Relaxed crystal structures

CuGaSiTe4 (I-4), relaxed in r2SCAN+rVV10:
{"group": "I-4", "cell": {"a": 5.986, "c": 11.276}, "sites": [["Cu", "2a", 0, 0, 0], ["Ga", "2b", 0, 0, 0.5], ["Si", "2c", 0, 0.5, 0.25], ["Te", "8g", 0.2514, 0.2387, 0.1335]]}

CuGaSiTe4 (I-4), relaxed in r2SCAN+rVV10:
{"group": "I-4", "cell": {"a": 5.853, "c": 11.59}, "sites": [["Cu", "2a", 0, 0, 0], ["Si", "2b", 0, 0, 0.5], ["Ga", "2c", 0, 0.5, 0.25], ["Te", "8g", 0.273, 0.2334, 0.1293]]}

CuGaSiTe2Se2 (C2), relaxed in r2SCAN+rVV10:
{"group": "I2", "cell": {"a": 5.792, "b": 10.681, "c": 5.853, "beta": 87.72}, "sites": [["Cu", "2a", 0, 0, 0], ["Ga", "2a", 0, 0.5035, 0], ["Si", "2b", 0.5, 0.2676, 0], ["Te", "4c", 0.2303, 0.1425, 0.2582], ["Se", "4c", 0.7613, 0.8736, 0.2604]]}

CuGaSiTe4 (I-4), relaxed in r2SCAN+rVV10:
{"group": "I-4", "cell": {"a": 5.767, "c": 11.933}, "sites": [["Ga", "2a", 0, 0, 0], ["Si", "2b", 0, 0, 0.5], ["Cu", "2c", 0, 0.5, 0.25], ["Te", "8g", 0.2729, 0.2448, 0.1349]]}

CuGaSiTe4 (Pc), relaxed in r2SCAN+rVV10:
{"group": "Pn", "cell": {"a": 8.26, "b": 7.087, "c": 6.818, "beta": 89.5}, "sites": [["Cu", "2a", 0, 0.1559, 0], ["Si", "2a", 0.5013, 0.1681, -0.0004], ["Ga", "2a", 0.2531, 0.6737, 0.0002], ["Te", "2a", 0.0214, 0.1669, 0.3756], ["Te", "2a", 0.4806, 0.1836, 0.3728], ["Te", "2a", 0.2502, 0.652, 0.3887], ["Te", "2a", 0.7537, 0.6747, 0.3553]]}
